Relaxed structures from a DFT study of S on N's site at the threading mixed (a+c) dislocation in GaN (P63mc)

They can include metastable forms and reference structures, such as a clean host or a free molecule. Learned potentials proposed many of the starting structures, and made any amorphous part.

The defect in the dipole's cell (Ga336N335S, net moment 1 μB), relaxed in r2SCAN:
672
Lattice="19.2073 -19.3712 2.4399 18.9034 19.3712 -3.2153 0 0 10.3674" pbc="T T T"
N 13.737 12.06 -2.02
N 21.72 9.215 -1.765
N 16.98 11.986 -1.799
N 23.352 11.996 -1.779
N 20.191 11.981 -1.722
N 15.51 14.831 -1.694
N 18.761 14.763 -1.601
N 21.945 14.762 -1.606
Ga 28.042 7.452 -1.528
Ga 13.693 10.151 -1.474
Ga 26.456 10.165 -1.377
N 20.643 17.536 -1.396
N 17.461 17.567 -1.391
Ga 15.303 7.281 -1.344
Ga 26.612 4.724 -1.162
Ga 24.913 7.429 -1.214
Ga 16.912 10.109 -1.223
Ga 23.309 10.16 -1.172
Ga 15.37 12.935 -1.21
Ga 24.951 12.918 -1.175
Ga 18.553 7.345 -1.122
Ga 21.759 7.389 -1.084
Ga 20.129 10.13 -1.122
Ga 18.6 12.893 -1.073
Ga 21.794 12.907 -1.062
Ga 23.497 4.656 -0.963
Ga 20.326 4.613 -0.92
Ga 17.19 15.694 -0.928
Ga 20.388 15.672 -0.897
Ga 25.426 1.934 -0.752
Ga 28.583 2.092 -0.849
Ga 22.275 1.873 -0.665
Ga 19.094 18.45 -0.675
Ga 35.343 0.964 -0.613
Ga 32.202 1.24 -0.634
Ga 19.121 1.825 -0.638
N 32.569 4.782 -0.403
N 7.085 4.648 -0.262
Ga 12.844 0.539 -0.123
Ga 34.165 3.775 -0.129
N 10.359 4.58 -0.088
Ga 9.883 0.844 0.044
N 8.868 7.408 -0.036
Ga 3.577 0.922 0.073
Ga 6.737 0.916 0.057
Ga 29.391 -3.536 0.17
N 29.546 4.816 0.227
N 10.537 10.233 0.156
N 31.285 -4.379 0.282
Ga 16.776 -3.8 0.304
Ga 5.449 3.7 0.279
N 12.124 7.323 0.262
Ga 8.658 3.668 0.35
N 13.733 4.4 0.436
N 27.978 7.48 0.411
Ga 7.214 6.477 0.471
N 13.746 10.153 0.492
Ga 11.93 3.575 0.579
N 15.337 7.268 0.626
N 26.41 10.189 0.567
N 12.2 -4.772 0.721
Ga 31.182 4.1 0.675
Ga 10.43 6.417 0.67
N 24.888 7.427 0.731
N 16.934 10.11 0.74
Ga 15.393 -6.59 0.823
N 26.58 4.708 0.779
N 18.569 7.325 0.84
N 20.126 10.133 0.834
N 23.285 10.171 0.778
N 15.416 12.956 0.754
N 24.906 12.95 0.773
N 10.645 -7.436 0.877
Ga 31.295 -6.275 0.879
N 17.119 4.499 0.932
Ga 29.605 6.617 0.858
N 21.756 7.38 0.869
Ga 12.092 9.205 0.925
N 18.601 12.913 0.885
N 21.769 12.93 0.891
N 20.347 4.583 1.039
N 23.499 4.64 0.987
Ga 28.022 9.28 1.048
N 17.204 15.728 1.025
N 33.469 -1.671 1.051
N 28.626 2.036 1.099
Ga 13.678 6.285 1.055
N 20.364 15.707 1.056
N 7.558 -7.385 1.236
Ga 13.841 -4.06 1.18
N 25.435 1.921 1.202
Ga 15.3 9.153 1.241
Ga 13.744 12.02 1.177
Ga 12.277 -6.584 1.328
N 9.23 -4.665 1.269
N 30.274 -0.48 1.332
N 35.362 1.017 1.346
N 32.242 1.334 1.305
N 15.992 1.643 1.347
N 19.143 1.783 1.32
N 22.296 1.845 1.291
Ga 26.5 6.547 1.291
Ga 24.885 9.255 1.338
N 19.062 18.493 1.278
Ga 33.14 -3.548 1.383
Ga 28.185 3.863 1.359
Ga 16.959 6.389 1.423
Ga 18.527 9.19 1.436
Ga 16.973 11.965 1.42
Ga 10.695 -9.239 1.488
N 6.173 -4.606 1.509
N 27.202 -0.729 1.457
Ga 23.367 6.491 1.507
Ga 21.727 9.226 1.466
Ga 20.184 11.971 1.505
Ga 23.356 11.993 1.455
Ga 15.552 14.79 1.516
N 11.198 -1.984 1.565
N 21.034 -0.957 1.628
N 24.163 -0.901 1.566
Ga 15.577 3.516 1.581
Ga 25.111 3.767 1.643
Ga 20.191 6.449 1.552
Ga 18.759 14.741 1.62
Ga 21.935 14.747 1.624
N 8.062 -1.847 1.694
N 14.748 -1.365 1.697
N 17.874 -1.054 1.707
Ga 18.795 3.652 1.737
Ga 21.98 3.707 1.747
Ga 9.17 -6.503 1.779
N 4.906 -1.829 1.781
Ga 35.14 -0.863 1.787
N 12.823 0.571 1.807
N 34.141 3.862 1.805
Ga 17.453 17.533 1.834
Ga 20.623 17.514 1.831
Ga 10.832 -3.822 1.85
N 22.943 -3.703 1.896
N 26.024 -3.638 1.866
Ga 32.077 -0.586 1.874
Ga 27.086 1.123 1.91
N 19.83 -3.748 1.995
N 28.999 -3.347 2.006
N 3.601 0.945 2.027
N 6.761 0.944 2.011
N 9.896 0.886 1.995
Ga 23.927 0.972 1.993
Ga 30.362 1.523 1.974
N 23.073 -14.724 2.136
N 24.795 -6.457 2.146
Ga 7.776 -3.706 2.143
Ga 28.855 -1.445 2.113
Ga 17.647 0.834 2.092
Ga 20.776 0.917 2.051
Ga 33.853 2.006 2.12
N 19.902 -14.725 2.198
N 21.605 -6.491 2.168
N 16.749 -3.883 2.24
Ga 14.644 0.579 2.247
N 5.474 3.725 2.237
N 21.629 -11.984 2.272
N 24.829 -11.969 2.262
N 20.088 -9.253 2.35
N 23.264 -9.23 2.254
N 26.483 -9.201 2.328
N 28.033 -6.411 2.289
Ga 4.648 -3.689 2.276
Ga 22.657 -1.831 2.336
Ga 25.79 -1.752 2.283
N 8.687 3.703 2.313
N 16.783 -14.664 2.381
N 18.473 -11.974 2.427
N 18.462 -6.542 2.357
Ga 19.519 -1.882 2.416
Ga 12.871 -1.399 2.406
Ga 9.707 -1 2.394
N 7.237 6.496 2.431
Ga 19.617 -18.453 2.549
Ga 16.371 -2.037 2.523
Ga 3.358 -0.921 2.515
Ga 6.528 -0.927 2.468
N 11.96 3.599 2.536
N 31.057 3.77 2.485
N 16.934 -9.261 2.608
Ga 24.542 -4.582 2.623
Ga 27.611 -4.533 2.574
N 10.464 6.432 2.637
Ga 21.479 -15.684 2.737
N 15.336 -11.939 2.739
Ga 21.434 -4.626 2.661
Ga 11.56 1.702 2.726
Ga 8.386 1.822 2.741
Ga 5.217 1.855 2.729
Ga 18.338 -15.681 2.844
Ga 23.221 -7.377 2.825
N 15.335 -6.562 2.761
Ga 18.36 -4.688 2.841
Ga 2.051 1.847 2.753
Ga 32.671 4.678 2.847
N 29.545 6.549 2.795
Ga 20.062 -12.923 2.943
Ga 23.223 -12.907 2.861
Ga 21.692 -10.157 2.933
Ga 24.87 -10.126 2.916
Ga 20.076 -7.417 2.936
Ga 26.429 -7.334 2.895
N 31.419 -6.28 2.862
N 12.127 9.189 2.898
N 13.787 -9.241 3
N 13.72 -3.777 2.997
Ga 7.103 4.621 2.959
N 13.737 6.289 3.033
N 27.974 9.249 2.989
Ga 18.548 -10.169 3.11
Ga 28.092 -10.098 3.063
Ga 10.36 4.533 3.123
N 13.824 11.949 3.149
Ga 16.937 -12.892 3.171
N 12.206 -11.892 3.181
Ga 16.961 -7.446 3.223
Ga 29.725 -7.232 3.206
N 26.447 6.499 3.234
Ga 8.854 7.389 3.178
N 15.349 9.125 3.211
N 12.215 -6.526 3.267
Ga 15.306 -4.725 3.32
N 33.235 -3.53 3.33
N 28.09 3.762 3.299
N 24.859 9.237 3.283
Ga 15.412 -10.147 3.436
N 10.639 -9.204 3.429
N 16.992 6.362 3.389
N 18.55 9.179 3.396
N 21.725 9.212 3.419
Ga 10.499 10.206 3.356
N 17.014 11.963 3.384
N 23.358 11.994 3.404
N 15.533 3.517 3.526
Ga 29.693 4.755 3.476
N 20.186 6.422 3.509
N 23.338 6.456 3.457
Ga 12.081 7.291 3.47
N 20.205 11.974 3.461
N 15.67 14.805 3.483
Ga 13.832 -12.803 3.577
N 25.055 3.705 3.59
N 18.813 14.754 3.58
N 21.964 14.76 3.576
Ga 13.838 -7.447 3.661
N 9.11 -6.46 3.722
N 35.124 -0.82 3.74
N 18.762 3.617 3.696
N 21.937 3.661 3.701
Ga 13.761 4.412 3.668
Ga 28.042 7.455 3.656
Ga 13.728 10.09 3.71
N 10.736 -3.737 3.785
N 32.088 -0.582 3.81
Ga 15.314 7.261 3.84
Ga 26.457 10.166 3.807
N 20.654 17.536 3.788
N 17.485 17.565 3.795
Ga 12.268 -10.106 3.856
Ga 31.598 -4.474 3.852
N 27.048 1.038 3.873
N 30.304 1.397 3.915
Ga 12.349 -4.727 3.968
N 28.881 -1.519 4.05
N 17.604 0.789 4.042
N 20.73 0.864 4.005
N 23.878 0.914 3.95
Ga 26.613 4.728 4.022
Ga 24.914 7.43 3.97
Ga 16.925 10.093 3.961
Ga 23.312 10.159 4.012
Ga 15.412 12.915 3.96
Ga 24.954 12.918 4.009
Ga 10.712 -7.416 4.122
N 7.711 -3.655 4.089
Ga 29.422 -3.393 4.065
N 33.855 2.087 4.07
Ga 17.083 4.544 4.148
Ga 18.558 7.338 4.063
Ga 21.761 7.388 4.1
Ga 20.135 10.125 4.062
Ga 18.619 12.888 4.108
Ga 21.802 12.906 4.121
N 4.601 -3.648 4.226
N 25.781 -1.818 4.242
N 14.607 0.549 4.18
Ga 23.497 4.658 4.223
N 22.625 -1.885 4.291
Ga 33.478 -1.74 4.272
N 12.818 -1.326 4.341
Ga 28.585 2.107 4.332
Ga 20.328 4.611 4.265
Ga 17.26 15.686 4.26
Ga 20.414 15.671 4.288
N 19.476 -1.939 4.371
N 6.472 -0.879 4.423
N 9.649 -0.947 4.353
Ga 25.423 1.945 4.437
N 19.638 -18.424 4.505
Ga 7.585 -7.384 4.478
Ga 9.261 -4.69 4.514
N 16.373 -2.117 4.472
N 3.312 -0.878 4.468
Ga 19.123 1.824 4.546
Ga 22.276 1.874 4.52
Ga 19.107 18.452 4.508
N 21.41 -4.665 4.613
N 24.596 -4.606 4.582
N 27.828 -4.495 4.558
Ga 30.302 -0.469 4.615
Ga 35.348 0.968 4.571
Ga 32.215 1.26 4.552
Ga 15.974 1.715 4.571
N 21.498 -15.66 4.69
Ga 6.169 -4.621 4.745
Ga 27.278 -0.738 4.734
N 11.498 1.787 4.683
N 2.006 1.889 4.706
N 5.175 1.895 4.684
N 8.348 1.87 4.697
N 18.344 -15.648 4.793
N 23.236 -12.888 4.815
N 23.213 -7.385 4.779
N 18.292 -4.746 4.785
Ga 11.147 -2.072 4.799
Ga 24.172 -0.872 4.799
N 32.569 4.78 4.783
N 20.056 -12.905 4.892
N 21.682 -10.152 4.884
N 24.887 -10.112 4.873
N 20.036 -7.434 4.883
N 26.469 -7.315 4.857
Ga 8.033 -1.881 4.921
Ga 14.724 -1.284 4.937
Ga 17.861 -0.993 4.931
Ga 21.025 -0.92 4.858
N 7.085 4.645 4.921
N 28.121 -10.099 5.029
Ga 4.881 -1.851 5.009
N 16.91 -12.867 5.112
N 18.515 -10.167 5.055
Ga 22.971 -3.668 5.131
Ga 26.186 -3.607 5.111
Ga 12.844 0.538 5.061
Ga 34.169 3.779 5.057
N 10.36 4.576 5.095
N 8.866 7.397 5.145
N 16.894 -7.476 5.166
N 29.77 -7.254 5.19
Ga 19.835 -3.709 5.23
Ga 9.883 0.843 5.227
Ga 6.738 0.915 5.24
Ga 18.098 -17.512 5.259
N 15.191 -4.816 5.256
Ga 3.577 0.922 5.256
N 10.533 10.2 5.33
Ga 19.954 -14.759 5.433
Ga 23.108 -14.749 5.365
N 15.357 -10.165 5.377
Ga 21.614 -6.462 5.398
Ga 24.799 -6.421 5.363
N 29.546 4.809 5.415
N 12.126 7.312 5.445
N 13.763 -12.847 5.517
Ga 21.66 -11.991 5.505
Ga 24.841 -11.97 5.487
Ga 23.274 -9.212 5.484
Ga 26.482 -9.172 5.546
Ga 28.062 -6.295 5.503
Ga 16.778 -3.799 5.488
Ga 5.448 3.699 5.463
Ga 8.658 3.666 5.534
Ga 16.857 -14.713 5.621
Ga 20.116 -9.242 5.587
N 13.764 -7.482 5.601
Ga 18.487 -6.513 5.597
N 13.736 4.394 5.62
N 27.979 7.477 5.596
Ga 18.525 -11.991 5.666
N 32.045 -4.711 5.672
Ga 7.212 6.472 5.654
N 13.755 10.125 5.684
N 12.205 -10.136 5.795
Ga 11.93 3.572 5.763
N 15.342 7.258 5.813
N 26.41 10.188 5.751
Ga 16.982 -9.271 5.85
N 12.201 -4.771 5.905
Ga 31.181 4.089 5.86
Ga 10.43 6.411 5.854
N 24.89 7.423 5.915
N 16.937 10.103 5.926
N 15.411 12.939 5.932
Ga 15.4 -11.978 5.981
Ga 15.395 -6.589 6.006
N 26.584 4.699 5.964
Ga 29.605 6.612 6.042
N 18.572 7.322 6.025
N 20.128 10.131 6.018
N 23.286 10.169 5.962
N 24.906 12.95 5.957
N 10.647 -7.436 6.061
Ga 31.415 -6.446 6.118
N 17.123 4.495 6.117
N 21.76 7.376 6.053
Ga 12.091 9.19 6.109
N 18.601 12.91 6.068
N 21.769 12.929 6.075
Ga 13.845 -9.271 6.244
N 33.509 -1.696 6.237
N 20.353 4.579 6.224
N 23.509 4.629 6.173
Ga 13.679 6.28 6.239
Ga 28.022 9.278 6.232
N 17.201 15.719 6.221
N 20.363 15.706 6.243
N 28.637 2.02 6.283
Ga 12.275 -11.932 6.424
N 7.561 -7.385 6.42
Ga 13.842 -4.06 6.363
N 25.465 1.889 6.395
Ga 15.304 9.141 6.431
Ga 13.756 11.98 6.381
Ga 12.278 -6.583 6.511
N 9.233 -4.665 6.453
N 30.294 -0.492 6.535
N 35.37 1.017 6.531
N 32.254 1.321 6.491
N 15.996 1.641 6.532
N 19.15 1.78 6.505
N 22.31 1.837 6.477
Ga 28.186 3.846 6.548
Ga 26.501 6.539 6.475
Ga 24.886 9.252 6.521
N 19.061 18.492 6.462
Ga 33.331 -3.591 6.596
Ga 16.962 6.385 6.609
Ga 18.53 9.187 6.62
Ga 16.973 11.96 6.601
Ga 23.356 11.992 6.639
Ga 10.697 -9.239 6.672
N 6.179 -4.606 6.692
N 11.2 -1.983 6.749
N 27.324 -0.831 6.687
Ga 20.194 6.446 6.737
Ga 23.371 6.484 6.691
Ga 21.729 9.223 6.65
Ga 20.184 11.97 6.688
Ga 15.556 14.769 6.71
N 21.053 -0.962 6.814
N 24.208 -0.92 6.753
Ga 15.578 3.515 6.764
Ga 25.123 3.747 6.828
Ga 18.76 14.737 6.808
Ga 21.934 14.746 6.809
N 8.065 -1.846 6.878
N 14.752 -1.365 6.882
N 17.883 -1.055 6.891
Ga 18.798 3.65 6.921
Ga 21.986 3.701 6.931
Ga 9.172 -6.503 6.963
Ga 10.835 -3.822 7.034
N 4.911 -1.829 6.964
Ga 35.16 -0.865 6.967
Ga 32.108 -0.608 7.046
N 12.825 0.572 6.99
N 34.142 3.858 6.99
Ga 17.452 17.532 7.018
Ga 20.622 17.514 7.016
N 22.999 -3.707 7.085
N 26.213 -3.684 7.091
Ga 27.128 1.067 7.095
N 18.056 -17.46 7.212
N 19.851 -3.749 7.18
S 29.801 -3.74 7.204
N 3.604 0.946 7.211
N 6.763 0.944 7.194
N 9.897 0.886 7.179
Ga 20.784 0.913 7.235
Ga 23.944 0.957 7.179
Ga 30.37 1.501 7.158
N 23.073 -14.725 7.319
N 21.612 -6.49 7.35
N 24.804 -6.467 7.322
Ga 7.78 -3.705 7.327
Ga 17.651 0.832 7.276
Ga 33.858 2.001 7.307
N 19.903 -14.723 7.382
N 24.828 -11.972 7.445
N 23.265 -9.229 7.438
N 16.758 -3.882 7.424
Ga 28.999 -1.562 7.393
Ga 14.646 0.579 7.431
N 5.474 3.724 7.421
N 21.63 -11.983 7.455
N 20.089 -9.25 7.533
N 26.484 -9.215 7.507
N 18.466 -6.541 7.54
N 28.042 -6.439 7.487
Ga 4.658 -3.689 7.46
Ga 22.684 -1.835 7.521
Ga 25.84 -1.79 7.47
N 8.688 3.704 7.497
N 16.785 -14.661 7.564
N 18.474 -11.972 7.611
Ga 19.531 -1.883 7.599
Ga 12.873 -1.398 7.589
Ga 9.709 -1 7.577
N 7.235 6.493 7.615
Ga 19.619 -18.452 7.732
Ga 16.377 -2.037 7.706
Ga 3.364 -0.92 7.698
Ga 6.531 -0.926 7.651
N 11.961 3.601 7.72
N 31.059 3.759 7.673
N 16.935 -9.26 7.792
Ga 21.464 -4.624 7.842
Ga 24.623 -4.589 7.788
N 10.464 6.435 7.821
Ga 21.479 -15.684 7.92
N 15.335 -11.939 7.923
N 15.336 -6.562 7.944
Ga 11.561 1.703 7.91
Ga 2.054 1.847 7.937
Ga 8.388 1.822 7.925
Ga 5.219 1.854 7.913
Ga 18.339 -15.68 8.027
Ga 23.222 -12.909 8.044
Ga 23.225 -7.373 8.008
Ga 18.372 -4.687 8.024
Ga 27.798 -4.577 7.957
Ga 32.67 4.676 8.029
N 29.544 6.545 7.979
Ga 20.062 -12.922 8.126
Ga 21.692 -10.156 8.117
Ga 24.869 -10.131 8.097
Ga 20.08 -7.413 8.119
Ga 26.423 -7.349 8.059
N 31.412 -6.409 8.074
Ga 7.103 4.619 8.143
N 12.119 9.2 8.082
Ga 28.087 -10.115 8.246
N 13.787 -9.241 8.183
N 13.723 -3.777 8.181
N 13.734 6.297 8.217
N 27.973 9.247 8.172
Ga 18.549 -10.167 8.294
Ga 10.361 4.535 8.308
Ga 16.938 -12.89 8.355
N 12.205 -11.894 8.365
Ga 16.963 -7.444 8.407
Ga 29.693 -7.294 8.397
N 26.446 6.495 8.418
Ga 8.852 7.386 8.363
N 15.321 9.162 8.4
N 12.215 -6.526 8.451
Ga 15.31 -4.724 8.502
N 33.242 -3.562 8.539
N 28.089 3.75 8.487
N 24.857 9.236 8.467
Ga 10.492 10.203 8.55
Ga 15.412 -10.147 8.62
N 10.639 -9.205 8.613
N 16.983 6.375 8.573
N 23.337 6.454 8.64
N 18.539 9.189 8.58
N 15.531 3.52 8.708
Ga 29.691 4.749 8.657
N 20.182 6.425 8.693
Ga 12.081 7.299 8.655
Ga 13.831 -12.804 8.761
Ga 13.839 -7.447 8.845
Ga 31.588 -4.557 8.756
N 25.056 3.696 8.772
N 9.11 -6.461 8.905
N 35.12 -0.828 8.922
N 18.759 3.62 8.879
N 21.935 3.66 8.884
Ga 13.761 4.417 8.851
Ga 12.267 -10.108 9.04
N 10.737 -3.737 8.968
N 32.086 -0.602 8.983
N 27.055 1.008 9.046
N 23.877 0.907 9.133
N 30.287 1.355 9.09
Ga 12.351 -4.727 9.151
N 17.602 0.789 9.225
N 20.728 0.863 9.188
Ga 10.712 -7.416 9.306
N 7.711 -3.655 9.272
N 33.844 2.077 9.255
Ga 17.078 4.551 9.33
N 4.6 -3.648 9.41
N 25.769 -1.84 9.415
N 28.91 -1.725 9.359
N 14.607 0.549 9.364
N 22.62 -1.89 9.473
Ga 33.477 -1.748 9.459
N 12.818 -1.325 9.524
N 9.648 -0.947 9.537
N 19.473 -1.94 9.553
N 6.472 -0.879 9.607
N 19.643 -18.422 9.688
Ga 7.585 -7.385 9.661
Ga 9.261 -4.69 9.697
N 24.576 -4.63 9.741
N 16.371 -2.117 9.655
N 3.312 -0.878 9.652
N 21.401 -4.671 9.792
Ga 30.293 -0.516 9.784
Ga 15.973 1.717 9.754
N 21.498 -15.661 9.874
Ga 6.169 -4.621 9.929
N 27.829 -4.563 9.897
Ga 27.284 -0.769 9.898
N 11.498 1.788 9.867
N 2.005 1.888 9.89
N 5.175 1.896 9.868
N 8.348 1.872 9.881
N 18.345 -15.648 9.977
N 23.232 -12.892 9.998
N 23.2 -7.392 9.963
N 26.424 -7.355 10.026
N 18.288 -4.748 9.967
Ga 11.147 -2.072 9.983
Ga 21.022 -0.922 10.041
Ga 24.168 -0.876 9.982
N 20.054 -12.906 10.076
N 21.677 -10.155 10.067
N 24.875 -10.126 10.055
N 20.03 -7.436 10.066
Ga 8.033 -1.88 10.105
Ga 14.723 -1.284 10.12
Ga 17.859 -0.993 10.114
N 18.512 -10.168 10.238
N 28.112 -10.106 10.214
Ga 4.88 -1.851 10.193
N 16.908 -12.868 10.296
N 16.892 -7.477 10.349
Ga 22.96 -3.676 10.308
Ga 26.12 -3.612 10.297
Ga 18.102 -17.511 10.443
N 29.72 -7.283 10.368
N 15.188 -4.817 10.439
Ga 19.83 -3.71 10.412
Ga 23.108 -14.751 10.549
Ga 19.954 -14.759 10.617
N 15.355 -10.166 10.561
Ga 21.606 -6.464 10.583
Ga 24.78 -6.431 10.552
N 13.762 -12.849 10.7
Ga 21.658 -11.994 10.688
Ga 24.836 -11.978 10.672
Ga 23.268 -9.218 10.667
Ga 26.465 -9.196 10.732
Ga 28.003 -6.409 10.703
Ga 16.857 -14.714 10.806
Ga 20.113 -9.243 10.77
N 13.762 -7.483 10.784
Ga 18.484 -6.514 10.781
Ga 18.524 -11.992 10.85
N 12.204 -10.138 10.979
Ga 16.981 -9.272 11.034
Ga 15.399 -11.979 11.165
Ga 13.844 -9.272 11.427
Ga 12.274 -11.934 11.608
N 18.052 -17.463 12.397
